MgGa2C2 (P-6m2)

This crystal was modelled from MgSc2C2 (P-6m2; itself a randomly generated crystal) by replacing Sc by Ga.

Method
r2SCAN: meta-GGA DFT (VASP), gave the structure
PBEsol: plane-wave DFT (VASP), relaxed for itself
PET-OMat-S: machine-learned potential, relaxed for itself
PBE: plane-wave DFT (GPAW), relaxed for itself

Computing times, on virtual CPUs of a shared server
Method | k-points | One run
r2SCAN (VASP) | 13×13×6 | not given
r2SCAN (GPAW) | 13×13×6 | 2.2 min on 2 CPUs
PBEsol (VASP) | 13×13×6 | not given
PBE (GPAW) | 13×13×6 | 77 s on 2 CPUs
SCAN (GPAW) | 13×13×6 | 2.5 min on 2 CPUs
PET-OMat-S | n/a | under 1 s on 1 CPU
One run is the wall time to compute the 5-atom cell from scratch, at fixed geometry with those k-points, plus any analysis of its bands, orbitals and charges, which differs between methods.

A machine-learned potential finds that this structure, once disturbed, distorts and gains at least 309 meV per atom. The formation energy's elemental references include diamond-cubic C.

Structure
The crystal is hexagonal (P-6m2). Its primitive cell in JSON:
{"lattice_angstrom": [[3.577, 0.0, 0.0], [-1.7885, 3.0977, 0.0], [0.0, 0.0, 6.0884]], "species": ["C", "C", "Mg", "Ga", "Ga"], "fractional": [[0.3333, 0.6667, 0.5], [0.6667, 0.3333, 0.0], [0.6667, 0.3333, 0.5], [0.3333, 0.6667, 0.189], [0.3333, 0.6667, 0.811]]}

Mg has 3 C at 2.07 Å; Ga has 4 C at 1.89 to 2.36 Å.

Properties
Property | Method and value
Formation energy (eV/atom) | r2SCAN gives 0.703, PBEsol gives 0.799, PET-OMat-S gives 0.781, PBE gives 0.803
Volume per atom (Å³) | r2SCAN gives 13.49, PBEsol gives 13.44, PET-OMat-S gives 13.87, PBE gives 14.08

It has no band gap in r2SCAN.

Stability
At 0 K, PET-OMat-S finds it unstable, with imaginary vibration at the zone centre (down to 63i cm⁻¹). In r2SCAN it is unstable against its elements.